Relaxed crystal structures

GdAu3O6 (P-3), relaxed in HSE06:
{"group": "P-3", "cell": {"a": 11.12, "c": 3.823}, "sites": [["Gd", "1a", 0, 0, 0], ["Gd", "2d", "1/3", "2/3", 0.1093], ["Au", "3f", 0.5, 0, 0.5], ["Au", "6g", 0.1547, 0.335, 0.4528], ["O", "6g", 0.0179, 0.8233, 0.723], ["O", "6g", 0.1179, 0.463, 0.1795], ["O", "6g", 0.1797, 0.6724, 0.6096]]}

GdAu3O6 (P-3), relaxed in PBE0:
{"group": "P-3", "cell": {"a": 11.121, "c": 3.812}, "sites": [["Gd", "1a", 0, 0, 0], ["Gd", "2d", "1/3", "2/3", 0.1084], ["Au", "3f", 0.5, 0, 0.5], ["Au", "6g", 0.1548, 0.335, 0.4531], ["O", "6g", 0.0178, 0.8231, 0.7235], ["O", "6g", 0.1179, 0.4629, 0.1789], ["O", "6g", 0.1796, 0.6724, 0.6107]]}
